Relaxed structures from a DFT study of a free-standing 1.24 nm thick (100) film of CoSi2 (Fm-3m); 9 atomic layers, both faces Si-terminated

They can include metastable forms, forms that only their symmetry keeps from distorting, and reference structures, such as a clean host or a free molecule. Many lattices were held, and may come from another functional.

A film (4 Co and 10 Si atoms), relaxed in PBEsol:
14
Lattice="3.757 0 0 0 3.757 0 0 0 25.6" pbc="T T F"
Si 1.878 0 7.496
Si 0 1.878 7.496
Co 1.878 1.878 8.807
Si 1.878 0 10.133
Si 0 1.878 10.133
Co 0 0 11.448
Si 1.878 0 12.8
Si 0 1.878 12.8
Co 1.878 1.878 14.152
Si 1.878 0 15.467
Si 0 1.878 15.467
Co 0 0 16.793
Si 1.878 0 18.104
Si 0 1.878 18.104

A film (4 Co and 10 Si atoms), relaxed in r2SCAN:
14
Lattice="3.757 0 0 0 3.757 0 0 0 25.6" pbc="T T F"
Si 1.878 0 7.501
Si 0 1.878 7.501
Co 1.878 1.878 8.794
Si 1.878 0 10.138
Si 0 1.878 10.138
Co 0 0 11.45
Si 1.878 0 12.8
Si 0 1.878 12.8
Co 1.878 1.878 14.15
Si 1.878 0 15.462
Si 0 1.878 15.462
Co 0 0 16.806
Si 1.878 0 18.099
Si 0 1.878 18.099
